Relaxed structures from a DFT study of an adatom of Bi on free-standing monolayer 1T-HfSe2

They can include metastable forms and reference structures, such as a clean host or a free molecule. Learned potentials proposed many of the starting structures, and made any amorphous part.

A slab (BiHf36Se72, charge +1, net moment 2 μB), relaxed in HSE06:
109
Lattice="22.623 0 0 -11.3115 19.5921 0 0 0 19" pbc="T T F"
Se 5.717 1.123 6.645
Se 20.679 1.124 6.641
Se 13.198 14.08 6.643
Se 1.887 1.071 6.67
Se 9.441 1.098 6.69
Se 13.198 1.098 6.693
Se 16.954 1.099 6.689
Se -0.011 4.355 6.67
Se 3.784 4.355 6.67
Se 7.557 4.36 6.69
Se 11.318 4.356 6.703
Se 15.078 4.357 6.704
Se 18.838 4.361 6.689
Se -1.893 7.617 6.679
Se 1.887 7.619 6.666
Se 5.666 7.617 6.679
Se 9.436 7.614 6.693
Se 13.198 7.613 6.704
Se 16.96 7.614 6.693
Se -3.775 10.878 6.678
Se 0 10.883 6.669
Se 3.774 10.884 6.669
Se 7.548 10.878 6.679
Se 11.315 10.867 6.689
Se 15.081 10.867 6.689
Se -5.659 14.138 6.669
Se -1.883 14.149 6.665
Se 5.657 14.15 6.667
Se 9.432 14.138 6.67
Se 1.887 14.151 6.669
Se -7.555 17.424 6.669
Se -3.761 17.426 6.669
Se 0.005 17.424 6.678
Se 3.77 17.424 6.679
Se 7.535 17.425 6.67
Se 11.328 17.424 6.669
Hf 3.88 0.062 8.134
Hf 22.514 0.064 8.13
Hf 13.198 16.2 8.132
Hf 7.589 -0.001 8.247
Hf 11.326 0.001 8.247
Hf 15.07 0 8.248
Hf 18.806 0 8.245
Hf -1.908 3.307 8.245
Hf 1.887 3.278 8.203
Hf 5.68 3.305 8.246
Hf -3.776 6.542 8.248
Hf 0.005 6.542 8.223
Hf 3.769 6.542 8.224
Hf 7.549 6.541 8.248
Hf -5.648 9.784 8.247
Hf -1.88 9.798 8.229
Hf 1.887 9.8 8.225
Hf 5.653 9.798 8.23
Hf 9.421 9.784 8.248
Hf -7.516 13.021 8.246
Hf 11.289 13.02 8.246
Hf -3.758 13.058 8.222
Hf 0.005 13.059 8.225
Hf 3.768 13.059 8.226
Hf 7.531 13.058 8.224
Hf -5.642 16.32 8.203
Hf -1.875 16.319 8.222
Hf 1.887 16.322 8.229
Hf 5.649 16.318 8.224
Hf 9.416 16.32 8.203
Hf 9.441 3.273 8.262
Hf 13.198 3.269 8.266
Hf 16.956 3.273 8.262
Hf 11.316 6.529 8.266
Hf 15.08 6.529 8.266
Hf 13.198 9.781 8.262
Se -9.428 18.503 9.685
Se 0 2.162 9.761
Se 3.771 2.163 9.762
Se 7.541 2.176 9.801
Se 11.313 2.17 9.816
Se 15.082 2.171 9.816
Se 18.855 2.176 9.8
Se -1.876 5.449 9.801
Se 1.886 5.434 9.778
Se 5.65 5.45 9.801
Se 9.423 5.446 9.816
Se 13.198 5.442 9.825
Se 16.974 5.446 9.817
Se -3.761 8.712 9.804
Se 0.005 8.707 9.786
Se 3.768 8.707 9.786
Se 7.534 8.712 9.804
Se 11.307 8.71 9.817
Se 15.089 8.71 9.817
Se -5.644 11.976 9.8
Se -1.882 11.976 9.785
Se 1.886 11.973 9.785
Se 5.656 11.976 9.787
Se 9.418 11.975 9.801
Se 13.198 11.974 9.801
Se -7.553 15.245 9.761
Se -3.776 15.242 9.777
Se -0.001 15.235 9.785
Se 3.774 15.236 9.786
Se 7.55 15.243 9.778
Se 11.325 15.245 9.762
Se -5.667 18.511 9.762
Se -1.88 18.493 9.801
Se 1.886 18.494 9.803
Se 5.655 18.494 9.801
Se 9.44 18.512 9.761
Bi -9.448 18.511 12.359

A slab (BiHf36Se72, net moment 1 μB), relaxed in HSE06:
109
Lattice="22.623 0 0 -11.3115 19.5921 0 0 0 19" pbc="T T F"
Se 9.421 1.097 6.92
Se 13.206 1.09 6.91
Se 15.099 4.344 6.923
Se 11.309 4.357 6.918
Se -1.876 7.604 6.92
Se 1.879 7.607 6.931
Se 5.653 7.615 6.935
Se 9.423 7.622 6.928
Se 13.193 7.62 6.918
Se 16.971 7.611 6.909
Se -3.773 10.885 6.896
Se 0 10.881 6.896
Se 3.771 10.885 6.909
Se 7.544 10.89 6.935
Se 15.072 10.885 6.919
Se -5.674 14.168 6.931
Se -1.892 14.154 6.893
Se 1.889 14.152 6.897
Se 5.664 14.162 6.932
Se -3.794 17.423 6.932
Se 0 17.418 6.897
Se 3.789 17.415 6.922
Se 5.655 1.123 6.967
Se 16.997 1.079 6.964
Se 0.006 4.326 6.984
Se 3.757 4.338 6.994
Se 18.875 4.332 6.963
Se 7.524 4.354 6.951
Se 11.304 10.899 6.95
Se 13.166 14.133 6.965
Se 9.434 14.17 6.994
Se 7.567 17.425 6.985
Se -7.6 17.45 7.057
Se 1.769 1.021 7.22
Se 20.87 1.012 7.194
Se 11.311 17.55 7.22
Hf 0 13.062 8.447
Hf 11.328 0.002 8.457
Hf 3.85 0.087 8.531
Hf 9.438 3.269 8.486
Hf 13.203 3.262 8.468
Hf 16.97 3.264 8.513
Hf -3.76 6.521 8.482
Hf -0.008 6.526 8.509
Hf 3.757 6.544 8.498
Hf 7.545 6.543 8.492
Hf 11.318 6.527 8.482
Hf 15.088 6.527 8.468
Hf -5.649 9.781 8.456
Hf -1.887 9.794 8.457
Hf 1.879 9.799 8.465
Hf 5.647 9.801 8.473
Hf 9.417 9.787 8.493
Hf 13.2 9.785 8.486
Hf -7.522 13.034 8.501
Hf -3.767 13.06 8.453
Hf 3.765 13.066 8.465
Hf 7.523 13.067 8.499
Hf 13.161 16.214 8.528
Hf -5.656 16.328 8.524
Hf -1.882 16.326 8.454
Hf 1.886 16.329 8.458
Hf 5.656 16.337 8.512
Hf -3.736 19.589 8.503
Hf 3.784 19.588 8.483
Hf 18.864 0.01 8.561
Hf 1.883 3.278 8.58
Hf 5.674 3.307 8.56
Hf 20.735 3.25 8.56
Hf 11.285 13.025 8.558
Hf 9.413 16.323 8.581
Hf -11.305 19.588 9.089
Se 11.321 2.172 10.029
Se 15.066 2.176 10.044
Se 9.433 5.446 10.042
Se 13.201 5.44 10.029
Se 16.961 5.458 10.043
Se -3.77 8.722 10.022
Se -0.006 8.733 10.031
Se 3.763 8.731 10.039
Se 7.532 8.713 10.049
Se 11.312 8.7 10.042
Se 15.092 8.702 10.028
Se -5.634 11.957 10.028
Se -1.884 11.978 10.009
Se 1.873 11.98 10.016
Se 5.632 11.969 10.04
Se -3.748 15.226 10.032
Se -0.003 15.235 10.009
Se 3.745 15.231 10.032
Se -1.859 18.493 10.029
Se 1.873 18.497 10.023
Se 3.807 2.199 10.145
Se 7.572 2.18 10.064
Se 18.816 2.199 10.119
Se -1.903 5.496 10.079
Se 1.893 5.503 10.093
Se 5.661 5.477 10.077
Se 13.211 11.945 10.062
Se 9.4 11.952 10.077
Se -7.509 15.178 10.077
Se 7.493 15.201 10.094
Se 11.312 15.196 10.143
Se -5.587 18.507 10.078
Se 5.6 18.493 10.081
Se -9.131 18.333 10.242
Se -0.01 2.43 10.257
Se 9.202 18.386 10.259
Bi -10.76 19.272 12.107

A slab (BiHf36Se72, net moment 3 μB), relaxed in HSE06:
109
Lattice="22.623 0 0 -11.3115 19.5921 0 0 0 19" pbc="T T F"
Se 5.708 1.117 6.634
Se 20.688 1.117 6.634
Se 13.198 14.09 6.633
Se 1.887 1.087 6.672
Se 9.44 1.097 6.699
Se 13.199 1.094 6.701
Se 16.957 1.097 6.7
Se -0.011 4.358 6.682
Se 3.784 4.358 6.682
Se 7.557 4.359 6.699
Se 11.317 4.355 6.71
Se 15.08 4.355 6.711
Se 18.84 4.359 6.7
Se -1.889 7.619 6.697
Se 1.887 7.62 6.687
Se 5.663 7.619 6.697
Se 9.433 7.616 6.701
Se 13.198 7.614 6.71
Se 16.964 7.615 6.701
Se -3.771 10.879 6.696
Se 0.001 10.884 6.696
Se 3.772 10.884 6.696
Se 7.545 10.879 6.697
Se 11.315 10.869 6.699
Se 15.082 10.869 6.699
Se -5.656 14.136 6.681
Se -1.882 14.148 6.687
Se 1.887 14.15 6.696
Se 5.656 14.149 6.687
Se 9.429 14.136 6.682
Se -7.541 17.415 6.672
Se -3.759 17.423 6.681
Se 0.005 17.419 6.696
Se 3.769 17.419 6.697
Se 7.532 17.423 6.682
Se 11.314 17.415 6.672
Hf 3.866 0.054 8.147
Hf 22.53 0.054 8.146
Hf 13.198 16.217 8.146
Hf 1.887 3.269 8.215
Hf 0.003 6.532 8.246
Hf 3.77 6.533 8.246
Hf -3.766 13.061 8.245
Hf 7.54 13.061 8.246
Hf -5.65 16.324 8.214
Hf -1.882 16.323 8.245
Hf 5.656 16.323 8.246
Hf 9.424 16.324 8.215
Hf 7.572 0.002 8.252
Hf 11.32 -0.001 8.259
Hf 15.077 -0.002 8.259
Hf 18.825 0.002 8.252
Hf -1.901 3.289 8.252
Hf 5.674 3.289 8.252
Hf 9.435 3.269 8.267
Hf 13.198 3.267 8.272
Hf 16.961 3.269 8.267
Hf -3.772 6.537 8.259
Hf 7.545 6.536 8.259
Hf 11.315 6.529 8.272
Hf 15.082 6.529 8.272
Hf -5.65 9.79 8.258
Hf -1.882 9.796 8.254
Hf 1.887 9.795 8.253
Hf 5.656 9.796 8.254
Hf 9.424 9.79 8.259
Hf 13.198 9.787 8.266
Hf -7.527 13.034 8.251
Hf 11.301 13.034 8.252
Hf 0.002 13.061 8.253
Hf 3.772 13.061 8.253
Hf 1.887 16.324 8.254
Se -9.425 18.503 9.687
Se 0.001 2.16 9.774
Se 3.773 2.161 9.775
Se 7.541 2.175 9.811
Se 11.313 2.172 9.824
Se 15.084 2.172 9.825
Se 18.856 2.175 9.812
Se -1.879 5.441 9.819
Se 1.887 5.428 9.797
Se 5.653 5.441 9.818
Se 9.424 5.444 9.824
Se 13.198 5.442 9.834
Se 16.973 5.444 9.825
Se -3.765 8.71 9.818
Se 0.002 8.704 9.809
Se 3.771 8.704 9.809
Se 7.538 8.71 9.818
Se 11.309 8.71 9.824
Se 15.088 8.71 9.824
Se -5.652 11.977 9.818
Se -1.886 11.975 9.809
Se 1.887 11.972 9.813
Se 5.66 11.975 9.809
Se 9.426 11.977 9.818
Se 13.198 11.975 9.811
Se -7.553 15.245 9.774
Se -3.781 15.245 9.796
Se -0.002 15.238 9.809
Se 3.775 15.238 9.809
Se 7.555 15.245 9.797
Se 11.327 15.245 9.774
Se -5.668 18.511 9.774
Se -1.886 18.499 9.818
Se 1.887 18.498 9.818
Se 5.66 18.499 9.819
Se 9.441 18.511 9.774
Bi -9.426 18.502 12.367

A slab (BiHf36Se72, charge -1, net moment 2 μB), relaxed in r2SCAN+rVV10:
109
Lattice="22.5286 0 0 -11.2643 19.5103 0 0 0 19" pbc="T T F"
Se 9.382 1.098 6.949
Se 13.146 1.091 6.941
Se 16.894 7.582 6.944
Se -3.76 10.839 6.933
Se -0.002 10.837 6.935
Se -1.886 14.097 6.923
Se 1.879 14.095 6.933
Se -0.001 17.348 6.93
Se 5.633 1.121 6.977
Se 16.919 1.082 6.989
Se 0.002 4.314 7.009
Se 3.741 4.326 7.016
Se 7.494 4.34 6.985
Se 11.259 4.344 6.955
Se 15.029 4.332 6.962
Se 18.788 4.321 6.991
Se -1.872 7.575 6.957
Se 1.871 7.578 6.966
Se 5.629 7.586 6.972
Se 9.381 7.592 6.964
Se 13.134 7.591 6.956
Se 3.755 10.84 6.951
Se 7.511 10.844 6.972
Se 15.005 10.839 6.951
Se 11.254 10.852 6.985
Se -5.652 14.106 6.956
Se 5.638 14.102 6.964
Se 9.391 14.109 7.016
Se 13.112 14.073 6.978
Se 3.769 17.346 6.953
Se -3.777 17.353 6.954
Se 7.531 17.354 7.006
Se -7.561 17.373 7.056
Se 1.772 1.031 7.207
Se 20.764 1.022 7.182
Se 11.26 17.463 7.206
Hf 7.535 0.003 8.526
Hf 11.273 0.008 8.489
Hf 15.025 0.001 8.513
Hf 3.833 0.085 8.539
Hf 9.39 3.26 8.521
Hf 13.139 3.256 8.505
Hf 16.893 3.255 8.545
Hf -3.752 6.5 8.517
Hf -0.011 6.5 8.542
Hf 3.744 6.516 8.535
Hf 7.51 6.517 8.533
Hf 11.262 6.506 8.522
Hf 15.015 6.506 8.507
Hf 9.377 9.75 8.534
Hf 16.895 9.746 8.492
Hf -1.885 9.758 8.494
Hf 1.87 9.759 8.504
Hf 5.624 9.761 8.516
Hf 13.137 9.75 8.522
Hf -7.498 12.985 8.529
Hf -3.76 13.011 8.485
Hf -0.005 13.012 8.483
Hf 3.748 13.014 8.503
Hf 7.495 13.012 8.534
Hf 13.107 16.151 8.539
Hf -5.644 16.267 8.54
Hf -1.883 16.264 8.483
Hf 1.872 16.266 8.491
Hf 5.631 16.272 8.539
Hf 18.78 0.014 8.578
Hf 20.642 3.242 8.58
Hf 1.878 3.267 8.599
Hf 5.644 3.29 8.584
Hf 11.238 12.979 8.585
Hf 9.375 16.254 8.597
Hf 0.001 0.001 9.033
Se -1.883 11.933 10.043
Se -0.009 15.178 10.042
Se 7.53 2.172 10.094
Se 11.266 2.166 10.064
Se 14.999 2.169 10.076
Se 18.735 2.191 10.142
Se 9.387 5.425 10.084
Se 13.14 5.421 10.073
Se 16.885 5.437 10.078
Se -1.9 5.471 10.112
Se 1.879 5.475 10.122
Se 5.63 5.45 10.115
Se -3.76 8.69 10.059
Se -0.011 8.697 10.066
Se 3.742 8.695 10.078
Se 7.495 8.681 10.089
Se 11.26 8.67 10.085
Se 15.022 8.673 10.066
Se -5.618 11.915 10.064
Se 1.86 11.935 10.055
Se 5.606 11.925 10.078
Se 9.36 11.912 10.115
Se 13.149 11.905 10.096
Se -7.486 15.126 10.101
Se 7.464 15.149 10.12
Se -3.744 15.17 10.056
Se 3.728 15.175 10.063
Se -5.576 18.433 10.1
Se -1.862 18.421 10.061
Se 1.86 18.424 10.055
Se 5.578 18.422 10.108
Se 3.779 2.185 10.163
Se 11.262 15.147 10.163
Se -9.11 18.269 10.234
Se -0.014 2.403 10.262
Se 9.178 18.324 10.26
Bi -10.746 19.227 12.077

A slab (BiHf36Se72, charge -1), relaxed in r2SCAN+rVV10:
109
Lattice="22.5286 0 0 -11.2643 19.5103 0 0 0 19" pbc="T T F"
Se -1.855 7.566 7.046
Se 13.131 7.582 7.021
Se 16.897 7.58 7.014
Se -3.748 10.845 7.011
Se 0.006 10.834 7.037
Se 15.012 10.845 7.014
Se 11.248 10.857 7.05
Se -5.64 14.123 7.048
Se -1.88 14.101 7.038
Se 1.884 14.096 7.047
Se 9.369 1.081 7.088
Se 13.146 1.075 7.066
Se 16.931 1.062 7.122
Se 7.483 4.32 7.111
Se 11.253 4.326 7.056
Se 15.025 4.314 7.051
Se 18.768 4.309 7.082
Se 1.878 7.564 7.095
Se 5.62 7.574 7.086
Se 9.372 7.583 7.054
Se 3.755 10.84 7.057
Se 7.504 10.849 7.063
Se 5.638 14.111 7.082
Se 9.384 14.134 7.121
Se 13.115 14.101 7.081
Se 0 17.344 7.059
Se 3.774 17.339 7.083
Se -3.776 17.356 7.098
Se 7.537 17.36 7.148
Se 5.587 1.077 7.198
Se 0.037 4.28 7.197
Se 3.726 4.301 7.198
Se -7.54 17.403 7.198
Se 20.769 1.005 7.341
Se 11.254 17.485 7.341
Se 1.78 1.028 7.458
Hf 9.403 3.248 8.641
Hf 13.147 3.251 8.605
Hf -3.752 6.504 8.602
Hf 7.514 6.521 8.639
Hf 11.27 6.508 8.599
Hf 15.028 6.509 8.571
Hf -5.633 9.756 8.555
Hf -1.89 9.751 8.588
Hf 1.868 9.754 8.613
Hf 5.633 9.766 8.616
Hf 9.388 9.761 8.603
Hf 13.15 9.762 8.57
Hf -7.508 13.011 8.603
Hf -3.766 13 8.589
Hf -0.005 13.005 8.589
Hf 3.754 13.008 8.615
Hf 7.513 13.022 8.635
Hf -1.884 16.252 8.615
Hf 1.877 16.259 8.616
Hf 0.009 19.507 8.618
Hf 3.769 19.507 8.637
Hf 20.6 3.241 8.665
Hf 5.67 3.274 8.732
Hf 16.889 3.251 8.653
Hf -0.022 6.502 8.675
Hf 3.748 6.524 8.681
Hf 11.26 13.002 8.652
Hf -5.646 16.241 8.677
Hf 13.106 16.222 8.666
Hf 5.639 16.264 8.672
Hf 9.391 16.278 8.741
Hf -3.741 19.495 8.683
Hf 7.528 19.505 8.743
Hf 3.798 0.023 8.824
Hf 1.919 3.279 8.823
Hf 0.012 0.008 9.233
Se 13.148 5.43 10.146
Se -3.769 8.697 10.138
Se 11.275 8.674 10.145
Se 15.021 8.674 10.125
Se -5.618 11.899 10.138
Se -1.881 11.922 10.144
Se 7.555 2.169 10.24
Se 11.278 2.165 10.182
Se 14.995 2.171 10.19
Se 9.405 5.432 10.179
Se 16.879 5.447 10.166
Se -1.927 5.507 10.212
Se 5.655 5.461 10.239
Se -0.013 8.711 10.177
Se 3.752 8.711 10.193
Se 7.513 8.686 10.18
Se 1.865 11.931 10.16
Se 5.618 11.919 10.18
Se 9.377 11.902 10.188
Se 13.155 11.895 10.165
Se -7.46 15.09 10.213
Se -3.728 15.145 10.179
Se 7.466 15.13 10.242
Se 0 15.161 10.161
Se 3.732 15.162 10.187
Se -1.845 18.405 10.195
Se 1.866 18.417 10.182
Se 5.572 18.412 10.243
Se 18.724 2.201 10.267
Se 1.888 5.519 10.293
Se 11.266 15.116 10.267
Se -5.542 18.388 10.294
Se 3.832 2.213 10.371
Se 9.185 18.31 10.44
Se -0.137 2.576 10.47
Se -9.103 18.107 10.471
Bi 0.802 0.467 11.989

A slab (BiHf36Se72, charge -1), relaxed in HSE06:
109
Lattice="22.623 0 0 -11.3115 19.5921 0 0 0 19" pbc="T T F"
Se 11.293 4.324 7.136
Se 15.092 4.314 7.127
Se 9.391 7.618 7.136
Se 13.18 7.61 7.076
Se 16.98 7.611 7.089
Se -3.739 10.903 7.125
Se 11.282 10.913 7.127
Se 15.082 10.899 7.089
Se 13.198 1.048 7.186
Se 9.37 1.051 7.243
Se 7.519 4.341 7.22
Se 18.866 4.326 7.193
Se -1.823 7.586 7.199
Se 5.596 7.589 7.243
Se 0.027 10.88 7.197
Se 3.756 10.882 7.222
Se 7.507 10.906 7.186
Se -5.653 14.221 7.2
Se -1.876 14.176 7.197
Se 1.895 14.155 7.212
Se 5.655 14.179 7.246
Se 13.18 14.175 7.193
Se -0.01 17.403 7.223
Se 3.795 17.4 7.246
Se 17.026 1.038 7.268
Se 1.887 7.57 7.305
Se 9.412 14.225 7.267
Se -3.812 17.441 7.306
Se 7.58 17.438 7.355
Se 5.503 1.013 7.488
Se 20.874 1.005 7.537
Se 0.124 4.254 7.475
Se 3.629 4.259 7.487
Se -7.565 17.572 7.475
Se 11.308 17.574 7.536
Se 1.839 1.062 7.757
Hf 15.079 6.53 8.63
Hf 13.195 9.794 8.63
Hf 16.965 9.795 8.63
Hf 13.184 3.26 8.688
Hf 16.946 3.26 8.749
Hf -3.774 6.539 8.699
Hf 7.533 6.526 8.75
Hf 11.307 6.528 8.654
Hf -1.888 9.791 8.717
Hf 9.415 9.787 8.688
Hf 11.296 13.046 8.749
Hf -7.536 13.054 8.699
Hf -3.776 13.062 8.717
Hf 5.66 3.267 8.83
Hf 9.419 3.261 8.75
Hf 20.684 3.277 8.813
Hf 1.881 9.78 8.798
Hf 5.648 9.789 8.762
Hf -0.003 13.06 8.752
Hf 3.769 13.059 8.783
Hf 7.539 13.067 8.779
Hf -1.902 16.331 8.799
Hf 1.882 16.326 8.783
Hf 5.668 16.334 8.85
Hf 13.18 16.274 8.812
Hf -0.01 19.589 8.763
Hf 3.775 19.587 8.779
Hf 7.516 0.011 8.899
Hf 18.875 0.011 8.945
Hf -0.01 6.504 8.875
Hf 3.767 6.504 8.898
Hf -5.684 16.331 8.876
Hf 9.447 16.34 8.944
Hf 3.694 0.033 9.341
Hf 1.875 3.184 9.339
Hf 0.04 0.023 9.431
Se 13.199 5.462 10.211
Se 16.925 5.48 10.242
Se -3.81 8.736 10.235
Se 11.33 8.7 10.211
Se 15.075 8.704 10.185
Se -5.651 11.924 10.235
Se 13.208 11.917 10.242
Se 11.339 2.192 10.29
Se 15.048 2.201 10.294
Se 9.464 5.464 10.271
Se 7.568 8.724 10.29
Se -0.035 8.757 10.348
Se 9.43 11.931 10.294
Se -1.9 11.964 10.282
Se 1.871 11.983 10.33
Se 5.653 11.962 10.329
Se -3.745 15.183 10.349
Se 0.002 15.221 10.33
Se 1.875 18.507 10.33
Se 7.63 2.207 10.389
Se 18.752 2.238 10.409
Se 5.726 5.504 10.389
Se -1.997 5.558 10.361
Se 3.781 8.755 10.372
Se -7.497 15.083 10.361
Se 11.314 15.12 10.408
Se 3.745 15.223 10.357
Se 7.504 15.182 10.412
Se -1.838 18.489 10.373
Se 5.589 18.499 10.413
Se 1.881 5.577 10.565
Se -5.542 18.433 10.566
Se 9.281 18.418 10.641
Se 4.09 2.362 10.715
Se -0.333 2.627 10.741
Se -9.203 17.99 10.741
Bi 1.285 0.741 11.924

A slab (BiHf36Se72, charge -2, net moment 1 μB), relaxed in r2SCAN+rVV10:
109
Lattice="22.5286 0 0 -11.2643 19.5103 0 0 0 19" pbc="T T F"
Se 9.378 1.083 6.846
Se 13.15 1.083 6.839
Se 11.263 4.333 6.835
Se 5.626 7.582 6.847
Se 9.384 7.589 6.835
Se 13.145 7.59 6.84
Se 16.903 7.582 6.84
Se -3.753 10.84 6.838
Se 0 10.835 6.831
Se 3.755 10.84 6.838
Se 7.512 10.848 6.84
Se 15.017 10.848 6.84
Se -1.881 14.093 6.831
Se 1.882 14.094 6.835
Se 0 17.343 6.837
Se 5.603 1.075 6.887
Se 16.927 1.077 6.89
Se 0.001 4.315 6.893
Se 3.732 4.316 6.887
Se 7.487 4.323 6.861
Se 15.042 4.324 6.858
Se 18.796 4.319 6.885
Se -1.869 7.575 6.858
Se 1.869 7.574 6.854
Se 11.265 10.865 6.858
Se -5.639 14.105 6.857
Se 5.64 14.104 6.852
Se 9.395 14.121 6.89
Se 13.137 14.12 6.884
Se -3.771 17.343 6.853
Se 3.77 17.344 6.852
Se -7.527 17.355 6.893
Se 7.53 17.355 6.892
Se 1.777 1.027 7.075
Se 20.756 1.026 7.069
Se 11.266 17.463 7.069
Hf 11.263 0.004 8.393
Hf 15.028 -0.001 8.413
Hf 16.916 3.243 8.447
Hf 9.38 3.25 8.397
Hf 13.146 3.251 8.396
Hf -3.747 6.497 8.417
Hf -0.001 6.483 8.436
Hf 3.746 6.495 8.418
Hf 7.505 6.499 8.398
Hf 11.264 6.504 8.39
Hf 15.024 6.501 8.395
Hf -1.88 9.75 8.397
Hf 1.877 9.751 8.398
Hf 5.634 9.753 8.394
Hf 9.388 9.76 8.396
Hf 13.142 9.762 8.395
Hf 16.893 9.754 8.394
Hf -7.512 13.018 8.416
Hf -3.761 13.009 8.397
Hf -0.002 13.006 8.387
Hf 3.758 13.01 8.395
Hf 7.512 13.016 8.414
Hf 11.266 13.029 8.447
Hf -5.652 16.269 8.434
Hf -1.882 16.262 8.396
Hf 1.881 16.262 8.395
Hf 5.652 16.271 8.432
Hf -3.767 19.508 8.416
Hf 3.744 0.003 8.488
Hf 18.786 0.006 8.484
Hf 1.874 3.242 8.488
Hf 5.609 3.239 8.451
Hf 20.654 3.243 8.484
Hf 9.397 16.267 8.483
Hf 13.134 16.266 8.483
Hf 0.002 0.002 8.893
Se -1.875 11.925 9.947
Se 7.524 2.166 9.979
Se 11.262 2.167 9.952
Se 15.002 2.167 9.975
Se 5.638 5.434 9.979
Se 9.387 5.42 9.951
Se 13.138 5.421 9.956
Se 16.888 5.433 9.972
Se -1.892 5.464 10.014
Se 1.888 5.464 10.01
Se -3.757 8.685 9.962
Se -0.002 8.687 9.961
Se 3.755 8.684 9.961
Se 7.507 8.671 9.952
Se 11.264 8.668 9.955
Se 15.017 8.671 9.952
Se -5.623 11.916 9.962
Se 1.873 11.925 9.951
Se 5.621 11.916 9.955
Se 9.377 11.91 9.976
Se 13.149 11.91 9.972
Se -7.479 15.141 10.013
Se 7.476 15.142 10.008
Se -3.743 15.167 9.96
Se -0.001 15.171 9.95
Se 3.739 15.167 9.957
Se -5.589 18.415 10.009
Se -1.867 18.421 9.96
Se 1.864 18.421 9.954
Se 5.586 18.415 10.009
Se 3.777 2.181 10.057
Se 18.745 2.182 10.053
Se 11.262 15.144 10.052
Se 9.205 18.322 10.15
Se -0.003 2.383 10.158
Se -9.203 18.317 10.158
Bi 0.026 0.018 12.169

A slab (BiHf36Se72, charge +2, net moment 1 μB), relaxed in HSE06:
109
Lattice="22.623 0 0 -11.3115 19.5921 0 0 0 19" pbc="T T F"
Se 5.706 1.117 6.62
Se 13.196 1.094 6.65
Se 20.687 1.117 6.62
Se -0.01 4.349 6.638
Se 3.779 4.35 6.638
Se 7.552 4.357 6.649
Se 18.84 4.357 6.65
Se -1.892 7.614 6.637
Se 1.885 7.616 6.627
Se 5.662 7.614 6.637
Se 9.432 7.614 6.647
Se 16.961 7.614 6.647
Se -3.776 10.878 6.635
Se -0.002 10.882 6.625
Se 3.771 10.882 6.626
Se 7.545 10.879 6.636
Se 11.312 10.871 6.645
Se 15.08 10.871 6.645
Se -5.662 14.142 6.634
Se 9.431 14.142 6.634
Se 13.196 14.09 6.613
Se -1.886 14.15 6.626
Se 1.885 14.151 6.626
Se 5.656 14.151 6.627
Se -7.559 17.427 6.648
Se -3.766 17.425 6.637
Se 0.001 17.422 6.639
Se 3.769 17.422 6.639
Se 7.536 17.425 6.638
Se 11.328 17.426 6.647
Se 1.885 1.061 6.655
Se 9.436 1.095 6.65
Se 16.957 1.095 6.651
Se 11.315 4.354 6.657
Se 15.078 4.354 6.657
Se 13.196 7.614 6.655
Hf 3.875 0.058 8.125
Hf 22.518 0.058 8.125
Hf 13.196 16.209 8.113
Hf 7.586 0.001 8.214
Hf 11.324 0.001 8.208
Hf 15.069 0.001 8.209
Hf 18.807 0.001 8.214
Hf -1.909 3.304 8.215
Hf 1.885 3.279 8.181
Hf 5.679 3.304 8.214
Hf 9.439 3.273 8.221
Hf 13.196 3.27 8.221
Hf 16.954 3.273 8.221
Hf -3.778 6.542 8.207
Hf 0.002 6.541 8.188
Hf 3.768 6.541 8.188
Hf 7.547 6.542 8.206
Hf 11.314 6.53 8.219
Hf 15.079 6.53 8.219
Hf -5.65 9.785 8.204
Hf -1.882 9.798 8.188
Hf 1.885 9.8 8.184
Hf 5.652 9.798 8.188
Hf 9.42 9.785 8.204
Hf 13.196 9.782 8.216
Hf -7.519 13.023 8.209
Hf 11.289 13.023 8.209
Hf -3.76 13.058 8.185
Hf 0.003 13.059 8.184
Hf 3.766 13.059 8.184
Hf 7.529 13.058 8.185
Hf -5.643 16.319 8.176
Hf -1.877 16.32 8.188
Hf 1.885 16.323 8.191
Hf 5.646 16.32 8.189
Hf 9.413 16.319 8.177
Se -0.004 2.169 9.742
Se 3.774 2.17 9.742
Se 1.885 5.44 9.749
Se 0.003 8.711 9.749
Se 3.767 8.711 9.749
Se -1.883 11.977 9.748
Se 1.885 11.974 9.746
Se 5.653 11.976 9.748
Se -7.552 15.243 9.736
Se -3.775 15.241 9.747
Se -0.001 15.235 9.75
Se 7.544 15.241 9.747
Se 11.321 15.243 9.736
Se -9.427 18.505 9.696
Se -5.661 18.51 9.742
Se 9.431 18.51 9.742
Se 7.544 2.18 9.769
Se 11.313 2.174 9.777
Se 15.079 2.174 9.777
Se 18.849 2.18 9.77
Se 9.423 5.449 9.775
Se 13.196 5.445 9.781
Se 16.97 5.449 9.776
Se -1.88 5.455 9.767
Se 5.65 5.455 9.767
Se -3.764 8.715 9.763
Se 7.534 8.715 9.763
Se 11.306 8.711 9.773
Se 15.086 8.711 9.773
Se -5.646 11.975 9.763
Se 9.415 11.975 9.764
Se 13.196 11.973 9.764
Se 3.77 15.235 9.75
Se -1.88 18.495 9.768
Se 1.885 18.496 9.767
Se 5.649 18.495 9.768
Bi -9.427 18.484 12.387
